Relaxed crystal structures

Pd6Cu3Sn (P21/m), relaxed in r2SCAN:
{"group": "P2_1/m", "cell": {"a": 7.867, "b": 4.146, "c": 8.981, "beta": 99.62}, "sites": [["Pd", "2e", 0.0356, 0.25, 0.3975], ["Pd", "2e", 0.243, 0.25, 0.9809], ["Pd", "2e", 0.3381, 0.25, 0.2949], ["Pd", "2e", 0.4391, 0.25, 0.5893], ["Pd", "2e", 0.6644, 0.25, 0.2087], ["Pd", "2e", 0.8807, 0.25, 0.8078], ["Cu", "2e", 0.1507, 0.25, 0.6842], ["Cu", "2e", 0.7547, 0.25, 0.5134], ["Cu", "2e", 0.9534, 0.25, 0.1004], ["Sn", "2e", 0.566, 0.25, 0.8789]]}

CaPt4Ga2 (P42/mnm), relaxed in r2SCAN:
{"group": "P4_2/mnm", "cell": {"a": 7.784, "c": 3.973}, "sites": [["Ca", "2a", 0, 0, 0], ["Pt", "8i", 0.1662, 0.5803, 0], ["Ga", "4f", 0.2738, 0.2738, 0]]}

CaPt4Ga2 (I4/mmm), relaxed in r2SCAN:
{"group": "I4/mmm", "cell": {"a": 6.67, "c": 5.269}, "sites": [["Ca", "2a", 0, 0, 0], ["Pt", "8h", 0.2946, 0.2946, 0], ["Ga", "4d", 0, 0.5, 0.25]]}
